Relaxed structures: CuAu(101) on LaScO3(010) (orthorhombic perovskite structure)

The metal film is strained to fit the substrate, and the learned potential PET-MAD placed it. DFT then relaxed the substrate's upper half and the film's two nearest planes, with the rest of the film rigid.

The substrate's slab alone (24 La, 72 O and 24 Sc atoms), relaxed in r2SCAN+rVV10:
120
Lattice="5.6646 0 0 0 17.3272 0 0 0 35.7829" pbc="T T F"
Sc 2.74 2.979 5.5
Sc 2.74 8.755 5.5
Sc 2.74 14.53 5.5
O 1.393 1.767 5.837
O 1.393 7.543 5.837
O 1.393 13.319 5.837
O 1.782 4.508 5.894
O 1.782 10.283 5.894
O 1.782 16.059 5.894
O 3.546 2.675 7.278
O 3.546 8.45 7.278
O 3.546 14.226 7.278
La 2.696 0.259 7.429
La 0.179 3.242 7.424
La 2.696 6.034 7.429
La 0.179 9.017 7.424
La 2.696 11.81 7.429
La 0.179 14.793 7.424
O 4.959 5.476 7.501
O 4.959 11.252 7.501
O 4.959 17.028 7.501
O 1.191 1.709 8.992
O 1.659 4.567 9.017
O 1.191 7.485 8.992
O 1.659 10.343 9.017
O 1.191 13.261 8.992
O 1.659 16.119 9.017
Sc 5.61 0.015 9.402
Sc 5.61 5.791 9.402
Sc 5.61 11.566 9.402
Sc 2.867 2.889 9.463
Sc 2.867 8.665 9.463
Sc 2.867 14.441 9.463
O 3.99 1.208 9.883
O 4.49 4.072 9.923
O 3.99 6.984 9.883
O 4.49 9.847 9.923
O 3.99 12.759 9.883
O 4.49 15.623 9.923
O 2.289 3.058 11.447
O 2.289 8.834 11.447
O 2.289 14.61 11.447
O 0.55 0.185 11.461
La 5.61 2.636 11.471
La 2.88 5.53 11.47
O 0.55 5.961 11.461
La 5.61 8.411 11.471
La 2.88 11.305 11.47
O 0.55 11.737 11.461
La 5.61 14.187 11.471
La 2.88 17.081 11.47
O 3.99 1.18 13.063
O 4.507 4.068 13.063
O 3.99 6.956 13.063
O 4.507 9.844 13.063
O 3.99 12.732 13.063
O 4.507 15.619 13.063
Sc 0 0 13.481
Sc 2.832 2.888 13.481
Sc 0 5.776 13.481
Sc 2.832 8.664 13.481
Sc 0 11.552 13.481
Sc 2.832 14.439 13.481
O 1.155 1.711 13.892
O 1.673 4.6 13.874
O 1.155 7.486 13.902
O 1.673 10.369 13.885
O 1.158 13.257 13.9
O 1.677 16.146 13.884
La 2.782 0.258 15.501
O 3.385 2.725 15.489
La 0.055 3.12 15.499
O 5.107 5.609 15.504
La 2.761 6.009 15.478
O 3.376 8.48 15.491
La 0.047 8.907 15.484
O 5.124 11.367 15.516
La 2.777 11.811 15.481
O 3.39 14.243 15.506
La 0.055 14.703 15.502
O 5.132 17.154 15.519
O 1.64 4.607 17.042
O 1.176 1.678 17.07
O 1.137 7.461 17.134
O 1.67 10.365 17.061
O 1.17 13.221 17.071
O 1.671 16.142 17.052
Sc 0.035 0.017 17.517
Sc 5.625 5.752 17.487
Sc 2.803 8.643 17.517
Sc 0.043 11.562 17.49
Sc 2.818 2.87 17.556
Sc 2.786 14.42 17.57
O 4.003 1.149 17.916
O 4.507 4.085 17.944
O 3.994 6.963 17.921
O 4.515 9.855 17.923
O 4.026 12.707 17.988
O 4.52 15.619 17.958
O 2.225 3.243 19.436
La 5.62 8.41 19.437
La 2.804 5.504 19.468
O 2.184 8.88 19.462
La 3.024 11.162 19.522
O 2.123 14.707 19.468
La 2.994 16.977 19.521
La 5.598 2.69 19.609
La 5.527 14.176 19.579
O 0.71 0.28 19.696
O 0.454 5.987 19.74
O 0.728 11.696 19.692
O 4.111 1.101 21.037
O 4.688 9.79 21.07
O 4.217 12.566 21.141
O 4.672 15.721 21.088
O 3.733 6.136 21.43
Sc 5.519 -0.001 21.472
Sc 5.586 11.369 21.465
O 5.605 3.728 21.615
Sc 5.513 5.559 21.628

The substrate's slab alone (24 La, 72 O and 24 Sc atoms), relaxed in r2SCAN+rVV10:
120
Lattice="5.6646 0 0 0 17.3272 0 0 0 35.7829" pbc="T T F"
Sc 2.74 2.979 5.5
Sc 2.74 8.755 5.5
Sc 2.74 14.53 5.5
O 1.393 1.767 5.837
O 1.393 7.543 5.837
O 1.393 13.319 5.837
O 1.782 4.508 5.894
O 1.782 10.283 5.894
O 1.782 16.059 5.894
O 3.546 2.675 7.278
O 3.546 8.45 7.278
O 3.546 14.226 7.278
La 2.696 0.259 7.429
La 0.179 3.242 7.424
La 2.696 6.034 7.429
La 0.179 9.017 7.424
La 2.696 11.81 7.429
La 0.179 14.793 7.424
O 4.959 5.476 7.501
O 4.959 11.252 7.501
O 4.959 17.028 7.501
O 1.191 1.709 8.992
O 1.659 4.567 9.017
O 1.191 7.485 8.992
O 1.659 10.343 9.017
O 1.191 13.261 8.992
O 1.659 16.119 9.017
Sc 5.61 0.015 9.402
Sc 5.61 5.791 9.402
Sc 5.61 11.566 9.402
Sc 2.867 2.889 9.463
Sc 2.867 8.665 9.463
Sc 2.867 14.441 9.463
O 3.99 1.208 9.883
O 4.49 4.072 9.923
O 3.99 6.984 9.883
O 4.49 9.847 9.923
O 3.99 12.759 9.883
O 4.49 15.623 9.923
O 2.289 3.058 11.447
O 2.289 8.834 11.447
O 2.289 14.61 11.447
O 0.55 0.185 11.461
La 5.61 2.636 11.471
La 2.88 5.53 11.47
O 0.55 5.961 11.461
La 5.61 8.411 11.471
La 2.88 11.305 11.47
O 0.55 11.737 11.461
La 5.61 14.187 11.471
La 2.88 17.081 11.47
O 3.99 1.18 13.063
O 4.507 4.068 13.063
O 3.99 6.956 13.063
O 4.507 9.844 13.063
O 3.99 12.732 13.063
O 4.507 15.619 13.063
Sc 0 0 13.481
Sc 2.832 2.888 13.481
Sc 0 5.776 13.481
Sc 2.832 8.664 13.481
Sc 0 11.552 13.481
Sc 2.832 14.439 13.481
O 1.153 1.713 13.89
O 1.678 4.601 13.873
O 1.153 7.489 13.89
O 1.678 10.376 13.873
O 1.153 13.264 13.89
O 1.678 16.152 13.873
La 2.777 0.25 15.483
O 3.38 2.701 15.498
La 0.045 3.132 15.486
O 5.122 5.603 15.512
La 2.777 6.025 15.483
O 3.38 8.477 15.498
La 0.045 8.907 15.486
O 5.122 11.379 15.512
La 2.777 11.801 15.483
O 3.38 14.253 15.498
La 0.045 14.683 15.486
O 5.122 17.155 15.512
O 1.657 4.589 17.029
O 1.657 10.365 17.029
O 1.657 16.141 17.029
O 1.157 1.677 17.072
O 1.157 7.453 17.072
O 1.157 13.229 17.072
Sc 0.034 5.773 17.495
Sc 0.034 11.548 17.495
Sc 0.034 17.324 17.495
Sc 2.776 2.871 17.555
Sc 2.776 8.647 17.555
Sc 2.776 14.423 17.555
O 4.49 4.096 17.941
O 4.49 9.871 17.941
O 4.49 15.647 17.941
O 4.024 1.177 17.966
O 4.024 6.953 17.966
O 4.024 12.729 17.966
La 5.526 2.628 19.528
O 2.125 3.187 19.455
La 3.012 5.421 19.533
La 5.526 8.404 19.528
O 2.125 8.962 19.455
La 3.012 11.197 19.533
La 5.526 14.18 19.528
O 2.125 14.738 19.455
La 3.012 16.972 19.533
O 0.714 0.211 19.677
O 0.714 5.987 19.677
O 0.714 11.763 19.677
O 4.227 1.119 21.12
O 4.613 4.155 21.062
O 4.227 6.895 21.12
O 4.613 9.931 21.062
O 4.227 12.671 21.12
O 4.613 15.706 21.062
Sc 5.573 5.683 21.456
Sc 5.573 11.458 21.456
Sc 5.573 17.234 21.456

The strained film alone (28 Au and 28 Cu atoms), relaxed in r2SCAN+rVV10:
56
Lattice="5.6646 0 0 0 17.3272 0 0 0 35.7829" pbc="T T F"
Au 4.376 0.684 23.578
Au 2.757 3.16 23.578
Au 1.139 5.635 23.578
Au 5.185 8.11 23.578
Au 3.567 10.586 23.578
Au 1.948 13.061 23.578
Au 0.33 15.536 23.578
Cu 1.667 0.721 23.65
Cu 0.048 3.196 23.65
Cu 4.094 5.671 23.65
Cu 2.476 8.147 23.65
Cu 0.858 10.622 23.65
Cu 4.904 13.097 23.65
Cu 3.285 15.573 23.65
Au 0.318 1.616 25.717
Cu 3.158 1.633 25.701
Cu 1.539 4.109 25.701
Au 4.364 4.091 25.717
Au 2.746 6.566 25.717
Cu 5.586 6.584 25.701
Au 1.127 9.042 25.717
Cu 3.967 9.059 25.701
Cu 2.349 11.535 25.701
Au 5.174 11.517 25.717
Cu 0.73 14.01 25.702
Au 3.555 13.992 25.717
Au 1.937 16.468 25.717
Cu 4.776 16.485 25.701
Cu 0.714 0.114 27.821
Au 3.546 0.114 27.821
Au 1.927 2.59 27.821
Cu 4.76 2.589 27.821
Au 0.309 5.065 27.821
Cu 3.141 5.065 27.821
Cu 1.523 7.54 27.821
Au 4.355 7.54 27.821
Au 2.737 10.015 27.821
Cu 5.569 10.015 27.821
Au 1.118 12.491 27.821
Cu 3.951 12.491 27.821
Cu 2.332 14.966 27.821
Au 5.164 14.966 27.821
Cu 2.306 1.088 30.037
Au 5.138 1.088 30.037
Cu 0.687 3.563 30.037
Au 3.519 3.563 30.037
Au 1.901 6.039 30.037
Cu 4.733 6.039 30.037
Au 0.282 8.514 30.037
Cu 3.115 8.514 30.037
Cu 1.496 10.989 30.037
Au 4.329 10.989 30.037
Au 2.71 13.465 30.037
Cu 5.542 13.465 30.037
Au 1.092 15.94 30.037
Cu 3.924 15.94 30.037
